Relaxed crystal structures

Rb2SrSnTe4 (I-42m), relaxed in r2SCAN:
{"group": "I-42m", "cell": {"a": 8.882, "c": 8.077}, "sites": [["Rb", "4c", 0, 0.5, 0], ["Sr", "2a", 0, 0, 0], ["Sn", "2b", 0, 0, 0.5], ["Te", "8i", 0.1784, 0.1784, 0.2943]]}

Tl2BaSnTe4 (I-42m), relaxed in r2SCAN:
{"group": "I-42m", "cell": {"a": 8.308, "c": 8.467}, "sites": [["Tl", "4c", 0, 0.5, 0], ["Ba", "2a", 0, 0, 0], ["Sn", "2b", 0, 0, 0.5], ["Te", "8i", 0.1946, 0.1946, 0.3098]]}

Tl2ZnSnTe4 (I-42m), relaxed in r2SCAN:
{"group": "I-42m", "cell": {"a": 8.634, "c": 7.034}, "sites": [["Tl", "4c", 0, 0.5, 0], ["Zn", "2a", 0, 0, 0], ["Sn", "2b", 0, 0, 0.5], ["Te", "8i", 0.1722, 0.1722, 0.2419]]}

Ag2ZnSnTe4 (I-42m), relaxed in r2SCAN:
{"group": "I-42m", "cell": {"a": 6.272, "c": 13.1}, "sites": [["Ag", "4d", 0, 0.5, 0.25], ["Zn", "2a", 0, 0, 0], ["Sn", "2b", 0, 0, 0.5], ["Te", "8i", 0.2588, 0.2588, 0.3769]]}
